Relaxed crystal structures

Y2SiI2 (R-3m), relaxed in r2SCAN+D4:
{"group": "R-3m", "cell": {"a": 4.211, "c": 31.997}, "sites": [["Y", "6c", 0, 0, 0.3818], ["Si", "3a", 0, 0, 0], ["I", "6c", 0, 0, 0.2222]]}

Sc2GeCl2 (R-3m), relaxed in r2SCAN+D4:
{"group": "R-3m", "cell": {"a": 3.775, "c": 27.456}, "sites": [["Sc", "6c", 0, 0, 0.3898], ["Ge", "3a", 0, 0, 0], ["Cl", "6c", 0, 0, 0.2221]]}

Sc2SiI2 (R-3m), relaxed in r2SCAN+D4:
{"group": "R-3m", "cell": {"a": 3.986, "c": 30.902}, "sites": [["Sc", "6c", 0, 0, 0.3802], ["Si", "3a", 0, 0, 0], ["I", "6c", 0, 0, 0.2249]]}

Y2SiCl2 (R-3m), relaxed in r2SCAN+D4:
{"group": "R-3m", "cell": {"a": 4.046, "c": 28.042}, "sites": [["Y", "6c", 0, 0, 0.3909], ["Si", "3a", 0, 0, 0], ["Cl", "6c", 0, 0, 0.2199]]}

Sc2GeI2 (R-3m), relaxed in r2SCAN+D4:
{"group": "R-3m", "cell": {"a": 4.003, "c": 30.886}, "sites": [["Sc", "6c", 0, 0, 0.3803], ["Ge", "3a", 0, 0, 0], ["I", "6c", 0, 0, 0.2249]]}

Sc2SiCl2 (R-3m), relaxed in r2SCAN+D4:
{"group": "R-3m", "cell": {"a": 3.727, "c": 27.686}, "sites": [["Sc", "6c", 0, 0, 0.3901], ["Si", "3a", 0, 0, 0], ["Cl", "6c", 0, 0, 0.2218]]}

Y2GeCl2 (R-3m), relaxed in r2SCAN+D4:
{"group": "R-3m", "cell": {"a": 4.067, "c": 27.956}, "sites": [["Y", "6c", 0, 0, 0.391], ["Ge", "3a", 0, 0, 0], ["Cl", "6c", 0, 0, 0.2199]]}
